Relaxed structures: amorphous Ag18S82

A learned potential made each cell by melting and quenching, and DFT then relaxed it at 0 K.

A cell of the glass, with its volume free (Ag18S82), relaxed in r2SCAN+rVV10:
100
Lattice="13.0921 0 0 0 13.0921 0 0 0 13.0921" pbc="T T T"
S 0.772 5.658 0.099
S 11.685 2.928 0.539
S 6.972 12.335 0.459
S 7.278 3.215 0.73
S 7.415 5.26 1.094
Ag 9.449 12.692 1.136
S 4.375 6.976 1.24
S 11.802 11.424 1.251
S 1.942 12.776 1.536
S 4.026 9.007 1.567
S 2.008 9.212 1.649
S 4.28 2.323 1.667
Ag 9.821 5.315 1.679
S 10.188 2.398 1.808
S 8.526 9.015 1.812
Ag 11.907 7.888 1.86
S 5.755 12.382 2.077
S 0.392 0.783 2.333
S 12.184 10.159 2.744
S 5.557 1.267 2.792
S 1.12 2.655 2.771
S 11.981 5.662 2.772
S 4.557 6.09 3.072
S 7.143 8.323 3.143
Ag 7.635 5.868 3.537
S 9.166 12.05 3.495
Ag 5.15 9.689 3.813
S 2.703 5.838 3.913
Ag 1.396 10.435 3.962
Ag 11.211 2.109 4.079
S 3.604 11.557 4.269
S 10.758 12.777 4.537
S 2.037 2.371 4.602
Ag 7.105 12.634 4.587
S 11.578 5.857 4.79
S 9.773 6.754 4.949
S 10.121 8.835 4.876
S 8.71 2.733 5.284
S 1.005 8.351 5.343
S 5.368 3.638 5.381
S 2.689 7.231 5.446
S 7.254 4.394 5.542
S 1.075 3.691 5.84
S 3.843 12.232 6.128
S 5.752 9.046 6.223
S 7.491 10.381 6.24
S 5.529 0.191 6.311
S 12.319 2.924 6.253
S 0.574 11.665 6.4
S 9.32 9.519 6.631
S 8.4 1.436 6.748
Ag 11.084 11.711 6.759
S 1.205 0.333 7.28
S 4.7 3.272 7.306
Ag 1.899 9.578 7.446
S 4.525 9.78 7.639
S 12.688 1.452 7.794
S 3.507 4.878 7.782
S 0.298 6.056 8.021
S 11.538 6.771 7.953
S 8.166 6.894 8.072
S 9.553 4.066 8.354
S 9.563 2.074 8.516
S 4.601 6.444 8.52
S 11.78 8.895 8.585
S 7.5 4.491 8.765
S 7.268 12.382 9.096
S 10.678 11.955 9.226
S 0.45 9.004 9.507
S 7.982 7.876 9.743
Ag 5.915 9.406 9.753
S 3.281 0.661 9.919
S 0.57 5.216 9.86
Ag 9.834 9.698 9.997
S 12.452 12.397 9.953
S 6.582 0.923 10.165
Ag 12.677 2.87 10.234
S 2.713 2.584 10.283
S 7.736 10.996 10.519
S 4.61 6.498 10.618
S 7.184 4.39 10.686
S 4.89 0.209 11.13
S 3.748 9.743 11.087
Ag 0.209 7.187 11.328
S 3.161 7.75 11.297
Ag 8.549 2.389 11.604
S 11.9 0.655 11.682
S 9.943 0.324 11.886
S 10.83 3.791 11.889
Ag 7.866 6.469 11.923
S 10.479 5.751 12.077
S 1.882 2.684 12.27
S 11.561 8.537 12.528
Ag 1.651 10.359 12.484
S 12.166 10.472 12.462
S 1.962 12.842 12.61
Ag 5.719 10.118 12.679
S 2.426 4.625 12.848
S 7.857 8.747 12.986
S 5.436 2.928 13.068

A cell of the glass, with its volume free (Ag18S82), relaxed in r2SCAN+rVV10:
100
Lattice="13.2513 0 0 0 13.2513 0 0 0 13.2513" pbc="T T T"
S 8.248 3.293 0.093
Ag 3.354 1.392 0.188
S 5.323 8.775 0.189
S 12.106 8.559 0.262
Ag 4.466 11.097 0.501
S 10.201 9.229 0.604
S 1.92 10.998 0.616
S 11.29 4.092 1.095
Ag 1.497 3.278 1.442
S 1.441 5.804 1.351
Ag 8.059 6.221 1.444
S 0.504 1.019 1.464
S 1.882 9.311 1.709
S 9.479 0.333 1.821
S 6.255 8.152 1.901
S 7.589 3.903 1.969
S 4.036 3.141 2.236
S 4.528 5.15 2.156
S 4.323 13.179 2.187
S 6.329 0.428 2.31
S 10.74 5.567 2.334
Ag 11.866 12.805 2.297
S 7.392 9.594 2.692
S 2.927 6.209 2.796
S 1.257 13.168 3.028
Ag 5.602 11.182 3.202
S 12.204 9.181 3.391
Ag 9.275 2.931 3.463
S 12.49 5.876 3.617
S 0.986 9.512 3.577
S 11.15 10.913 3.714
S 11.247 1.631 4.124
S 6.601 1.196 4.213
Ag 13.101 3.38 4.157
Ag 2.955 3.101 4.427
S 4.045 9.685 4.411
S 1.42 1.014 4.645
S 5.592 4.365 5.13
S 7.084 7.294 5.219
S 11.586 6.48 5.319
S 8.17 11.805 5.449
S 6.369 12.792 5.431
S 9.057 4.35 5.543
S 5.348 6.319 5.705
S 1.46 4.239 6.035
Ag 11.195 11.079 6.128
S 11.343 1.435 6.184
S 10.885 4.709 6.218
S 4.645 9.352 6.222
S 2.756 12.088 6.348
S 0.747 11.418 6.551
S 4.352 1.903 6.826
S 5.921 3.213 6.842
S 8.327 7.145 6.87
S 9.487 1.227 6.971
S 9.084 12.452 7.207
S 1.224 2.743 7.387
S 3.765 10.852 7.544
S 2.515 7.324 7.829
S 13.195 12.607 7.967
S 8.025 8.743 8.084
S 12.389 8.303 8.212
S 11.005 9.754 8.232
S 3.037 2.44 8.334
S 3.382 5.686 8.469
S 11.339 6.508 8.721
S 5.736 12.952 8.871
S 12.791 5.234 9.203
S 6.312 8.238 9.187
S 2.082 8.635 9.402
S 6.83 1.145 9.609
S 8.857 3.919 9.621
S 0.602 11.739 9.81
Ag 5.385 10.323 9.949
S 8.285 5.75 9.964
S 11.29 0.974 10.21
Ag 8.992 0.128 10.266
Ag 4.678 6.316 10.444
S 4.294 12.394 10.534
Ag 10.859 10.605 10.61
Ag 10.991 3.345 10.791
S 3.51 8.632 10.765
S 1.188 0.022 10.874
Ag 10.237 7.059 10.995
S 8.277 11.041 11.087
Ag 0.395 6.244 11.318
S 12.259 8.475 11.46
Ag 7.094 8.695 11.596
S 6.749 5.624 11.722
S 12.342 0.473 11.925
S 2.08 3.041 11.982
S 6.688 3.625 12.067
S 3.406 4.534 12.212
S 5.056 13.161 12.176
S 11.734 4.915 12.487
S 11.79 11.951 12.586
S 2.366 6.276 12.804
S 8.984 7.771 13.041
S 7.989 11.427 13.053
S 8.909 0.045 13.21

A cell of the glass, with its volume free (Ag18S82), relaxed in r2SCAN+rVV10:
100
Lattice="13.1846 0 0 0 13.1846 0 0 0 13.1846" pbc="T T T"
S 2.091 6.071 0.103
Ag 10.827 11.735 0.167
S 10.302 1.9 0.436
S 0.034 12.347 0.419
S 7.426 12.914 0.444
S 11.535 7.569 0.659
S 1.724 2.246 1.117
S 5.323 2.103 1.313
S 6.483 11.582 1.648
Ag 2.257 13.057 1.584
Ag 12.447 2.035 1.667
S 5 8.115 1.849
S 10.042 8.461 1.815
S 6.8 2.987 2.292
Ag 8.661 1.313 2.412
S 1.51 9.712 2.369
S 10.38 12.524 2.495
S 2.492 3.303 2.726
S 4.862 6.215 2.738
S 10.252 5.125 2.808
S 1.223 4.904 2.908
S 2.859 11.124 2.933
S 6.767 5.99 3.306
Ag 8.008 11.731 3.521
S 11.371 3.604 3.595
S 10.614 9.193 3.61
S 5.423 8.987 3.659
S 11.899 12.261 3.815
S 13.042 0.796 3.978
S 0.891 8.675 4.045
S 7.168 8.003 4.161
Ag 2.297 0.234 4.361
S 13.05 4.514 4.415
S 9.648 6.132 4.519
S 4.797 13.094 4.505
S 2.436 7.468 4.625
S 8.331 2.131 4.814
S 11.079 7.523 4.829
S 4.927 11.439 5.65
Ag 6.15 1.468 5.867
S 3.343 3.936 5.934
S 8.163 11.464 5.921
S 9.815 1.469 6.025
Ag 13.12 2.532 6.237
S 0.957 10.967 6.188
S 3.34 8.346 6.291
S 10.083 10.79 6.265
S 2.531 2.091 6.373
S 5.348 3.932 6.379
Ag 7.564 7.759 6.607
S 10.729 3.093 6.91
S 12.855 9.701 7.105
S 12.33 0.117 7.25
S 1.082 12.583 7.428
S 9.767 9.15 7.469
S 4.288 11.92 7.561
S 3.111 6.904 7.729
Ag 8.907 0.057 8.044
S 8.328 5.771 8.062
S 10.348 5.818 8.077
S 5.3 0.389 8.194
S 5.666 3.422 8.42
S 1.181 6.958 8.358
Ag 1.613 2.85 8.527
S 6.725 9.514 8.629
S 11.315 13.02 9.015
S 8.717 9.957 9.064
Ag 12.197 10.59 9.326
Ag 10.543 2.362 9.361
S 6.907 13.078 9.449
S 1.853 9.965 9.473
S 4.929 4.815 9.682
S 12.816 3.48 9.824
S 11.078 6.605 9.762
S 6.201 7.987 9.911
S 2.973 4.337 10.064
S 1.177 8.108 10.067
S 3.651 10.182 10.421
Ag 8.063 5.598 10.559
S 1.183 13.084 10.639
Ag 9.64 8.219 10.871
S 3.005 0.66 10.956
S 8.86 3.134 10.969
Ag 6.694 1.66 11.163
S 11.384 10.012 11.612
S 0.083 3.783 11.768
S 6.082 8.845 11.762
S 13.113 0.58 12.145
S 0.389 5.854 12.136
Ag 2.67 3.261 12.247
S 3.146 10.813 12.331
S 8.622 11.944 12.347
S 3.697 6.897 12.351
S 3.999 12.639 12.462
S 5.186 2.956 12.618
S 9.94 3.635 12.659
S 7.868 8.364 12.69
Ag 5.639 5.436 12.79
S 7.935 6.304 12.929
S 12.645 9.002 12.923

A cell of the glass, with its volume free (Ag18S82), relaxed in r2SCAN+rVV10:
100
Lattice="13.2305 0 0 0 13.2305 0 0 0 13.2305" pbc="T T T"
S 4.945 1.448 0.015
S 3.49 9.814 0.023
S 7.191 9.774 0.116
S 8.385 7.875 0.27
S 10.26 8.423 0.263
S 12.492 11.038 0.371
S 1.796 8.74 0.496
S 1.751 0.062 0.696
S 2.537 3.999 1.087
S 12.598 6.188 1.432
S 9.445 11.648 1.78
S 11.194 4.722 2.04
S 9.251 5.44 2.003
Ag 11.061 9.636 2.322
Ag 7.901 0.35 2.359
Ag 3.829 10.564 2.367
S 2.875 12.944 2.364
Ag 4.812 1.255 2.505
S 6.851 2.62 2.511
S 12.58 7.669 2.732
S 0.245 2.376 2.809
S 2.133 3.068 2.78
S 4.72 8.027 2.791
Ag 7.314 9.62 2.902
S 3.045 7.083 3.137
S 6.271 11.79 3.317
Ag 0.479 13.161 3.716
S 10.39 1.834 3.829
S 8.737 6.193 3.8
S 9.084 8.24 3.798
S 12.559 10.869 4.049
Ag 10.901 12.725 4.204
S 7.408 3.165 4.398
S 1.905 8.401 4.388
Ag 12.052 3.644 4.534
S 2.96 10.006 4.688
S 4.692 1.314 4.942
S 0.64 5.244 4.984
S 8.758 1.778 5.071
Ag 5.482 8.787 5.089
S 4.525 5.017 5.167
S 7.067 12.102 5.274
S 8.976 11.357 5.369
S 3.479 13.173 5.652
S 1.568 0.99 5.947
S 5.926 6.347 5.868
S 11.871 10.32 5.957
Ag 8.458 8.847 6.066
S 10.428 4.733 6.197
S 12.333 8.345 6.264
S 5.972 10.87 6.421
S 3.394 4.11 6.594
S 1.496 5.047 6.768
S 0.502 12.986 7.107
S 2.364 7.861 7.444
S 10.927 3.227 7.502
Ag 10.09 6.679 7.682
Ag 5.335 7.799 7.853
S 0.347 8.219 7.902
S 3.422 9.506 7.865
S 7.775 2.474 8.226
S 7.933 8.004 8.245
S 8.252 0.287 8.291
S 4.692 1.371 8.342
S 10.115 0.257 8.883
S 9.424 3.299 8.935
S 1.018 0.36 9.075
S 3.937 12.861 9.144
S 8.387 9.463 9.644
S 10.481 9.482 9.582
S 5.532 11.679 9.693
S 12.697 4.543 9.84
S 4.991 6.051 9.785
S 4.872 2.651 9.936
S 11.112 7.563 9.883
S 0.769 11.898 10.138
S 12.408 2.494 10.413
S 2.939 3.139 10.391
S 3.336 9.304 10.408
Ag 2.718 5.617 10.533
S 1.995 7.947 10.544
S 5.685 7.485 10.98
S 10.103 13.218 11.016
S 6.518 12.681 11.148
S 7.679 4.624 11.402
S 0.392 5.313 11.429
Ag 10.719 10.554 11.81
Ag 2.559 11.846 11.949
S 8.835 1.311 12.012
Ag 12.658 13.018 12.048
S 13.173 2.287 12.211
S 9.59 4.566 12.161
Ag 11.869 7.003 12.224
Ag 2.525 1.977 12.551
S 0.262 9.493 12.614
S 6.168 4.778 12.758
S 5.31 12.705 12.84
S 5.518 6.762 12.925
S 9.756 2.708 13.134
S 8.553 11.254 13.212

A cell of the glass, with its volume free (Ag18S82), relaxed in r2SCAN+rVV10:
100
Lattice="13.1924 0 0 0 13.1924 0 0 0 13.1924" pbc="T T T"
S 9.158 2.992 0.231
S 4.459 6.654 0.152
S 5.129 4.805 0.347
S 8.694 8.039 0.252
S 6.707 12.008 0.291
S 13.095 10.054 1.034
S 5.978 10.432 1.328
S 2.643 8.744 1.59
Ag 3.163 3.752 1.652
S 4.25 1.254 1.875
S 7.615 7.527 1.923
S 6.404 1.868 2.011
S 0.461 11.748 2.015
S 3.894 7.304 2.071
Ag 3.507 10.945 2.059
S 10.012 10.677 2.216
S 11.754 5.54 2.444
S 12.683 8.599 2.359
S 11.668 2.265 2.497
Ag 6.606 4.438 2.647
S 0.654 5.271 2.684
S 8.544 5.903 2.769
S 10.593 8.854 2.942
S 7.381 0.38 2.981
S 0.345 1.865 3.237
Ag 7.676 10.318 3.166
S 3.769 13.064 3.256
S 11.068 3.935 3.525
Ag 11.681 12.083 3.507
S 4.29 4.482 3.784
S 5.601 10.117 4.496
S 0.986 4.94 4.637
S 13.094 0.609 4.844
S 1.907 10.254 4.843
S 4.768 2.803 4.855
S 7.214 0.647 4.969
S 12.995 9.966 5.35
Ag 8.847 6.423 5.408
Ag 3.994 6.445 5.516
S 1.567 6.74 5.461
S 10.243 12.202 5.515
S 6.343 7.106 5.637
S 8.795 10.851 5.551
S 3.079 2.04 5.707
S 8.198 3.913 5.743
Ag 5.171 12.492 5.658
Ag 9.346 1.566 5.951
S 11.975 1.677 6.141
S 6.182 9.055 6.121
S 9.653 8.994 6.196
S 11.159 6.038 6.367
S 2.874 9.439 6.389
S 6.911 4.073 7.244
S 2.746 3.322 7.282
S 12.953 9.978 7.341
S 3.788 11.016 7.402
S 11.089 4.42 7.552
Ag 0.383 6.518 7.581
Ag 0.315 3.057 7.674
S 5.555 0.974 7.843
S 1.196 12.898 7.834
S 12.616 11.878 8.107
S 9.719 9.318 8.276
S 8.993 0.887 8.458
S 3.098 6.235 8.714
S 7.116 0.153 8.772
S 7.834 9.822 8.88
S 2.574 11.79 8.876
S 7.738 4.625 8.956
Ag 4.247 2.7 9.122
S 6.846 7.979 9.089
S 11.096 5.101 9.555
S 3.016 8.047 9.724
Ag 9.476 2.891 9.788
S 12.971 5.873 9.866
Ag 9.86 7.272 9.948
S 12.98 2.196 10.138
S 3.653 4.946 10.225
S 13.108 9.198 10.535
Ag 1.38 4.089 10.628
S 5.431 11.433 10.584
S 1.187 0.944 10.84
S 6.374 7.65 11.021
S 1.645 8.081 11.227
Ag 0.418 11.671 11.327
S 4.938 2.063 11.381
S 6.863 1.556 11.5
S 11.485 8.526 11.538
S 4.034 10.221 11.456
S 11.144 12.379 11.458
S 7.205 11.22 11.666
S 8.068 6.789 11.924
S 7.813 3.396 11.979
S 10.864 2.491 12.293
S 2.699 11.345 12.542
Ag 3.892 0.29 12.713
S 11.314 0.568 12.935
S 1.313 1.375 12.95
Ag 10.703 10.485 13.011
S 1.411 3.349 13.155

A cell of the glass, with its volume free (Ag18S82), relaxed in r2SCAN+rVV10:
100
Lattice="13.1656 0 0 0 13.1656 0 0 0 13.1656" pbc="T T T"
Ag 4.003 8.276 0.247
S 7.058 4.335 0.261
Ag 11.645 7.357 0.305
S 3.542 2.012 0.364
S 6.265 9.472 0.409
S 5.139 5.167 0.659
S 1.67 5.112 0.837
S 9.626 10.077 0.917
Ag 0.887 10.244 1.436
S 10.407 5.35 1.51
S 5.806 11.264 1.509
S 9.099 8.267 1.651
S 11.849 3.902 1.828
S 6.905 8.166 1.785
S 3.065 0.883 1.93
S 1.945 6.711 2.081
S 7.641 3.889 2.203
S 10.888 2.198 2.343
S 3.159 9.457 2.309
S 12.455 8.478 2.424
S 6.399 0.869 2.517
Ag 9.053 11.85 2.485
Ag 0.376 1.457 2.558
S 6.044 2.859 2.955
S 4.714 10.558 3.069
S 0.007 12.048 3.079
S 0.337 6.906 3.343
Ag 2.775 2.598 3.628
S 7.947 0.454 3.721
Ag 10.178 6.23 3.774
Ag 10.863 9.196 4.138
S 11.437 11.761 4.104
S 10.296 2.572 4.382
S 7.723 6.774 4.468
Ag 6.516 9.139 4.462
S 1.535 12.009 4.5
S 1.85 4.615 4.633
S 3.562 5.691 5.019
S 8.777 10.194 5.014
S 6.719 5.197 5.058
S 1.665 10.06 5.098
S 0.104 1.72 5.196
S 11.985 3.327 5.192
S 4.638 0.121 5.291
S 4.253 2.052 5.703
S 10.934 7.24 5.847
S 6.476 12.828 5.842
S 2.896 7.255 6.124
Ag 11.924 12.961 6.335
Ag 7.426 2.025 6.465
Ag 1.803 3.012 6.681
S 7.506 4.439 6.711
S 5.385 9.583 6.684
S 0.504 9.768 6.762
S 9.471 0.472 6.917
S 9.222 9.756 6.97
S 9.383 7.694 7.078
S 6.021 7.946 7.726
S 0.436 5.957 7.78
Ag 6.933 11.151 7.926
S 10.321 4.192 8.003
S 2.445 6.52 7.986
S 0.324 0.202 8.234
S 1.709 10.328 8.351
S 12.444 7.424 8.552
S 11.354 2.605 8.727
S 8.645 12.933 8.685
S 2.454 3.122 9.034
S 3.462 1.321 9.122
S 5.45 1.839 9.085
S 0.458 11.689 9.315
S 8.737 4.446 9.493
S 5.107 8.175 9.539
S 10.137 11.789 9.58
S 4.365 11.419 10.071
S 5.877 10.014 10.213
S 12.451 3.306 10.29
S 11.556 6.52 10.259
Ag 3.866 4.531 10.547
S 9.198 2.962 10.805
S 11.144 13.1 10.81
S 5.763 2.756 10.882
S 8.696 8.026 10.867
S 1.624 6.71 11.014
S 10.756 8.161 11.168
S 2.183 8.595 11.663
S 10.859 3.561 11.783
Ag 8.348 10.343 11.827
S 7.389 12.692 11.919
S 3.806 11.748 12.014
S 4.897 6.195 12.11
Ag 5.207 0.689 12.208
S 0.471 9.589 12.216
Ag 1.31 11.995 12.172
S 1.72 2.209 12.324
S 0.472 5.785 12.446
Ag 8.218 6.34 12.559
S 10.501 12.721 12.735
S 8.751 0.546 13.097
S 0.395 0.955 13.099
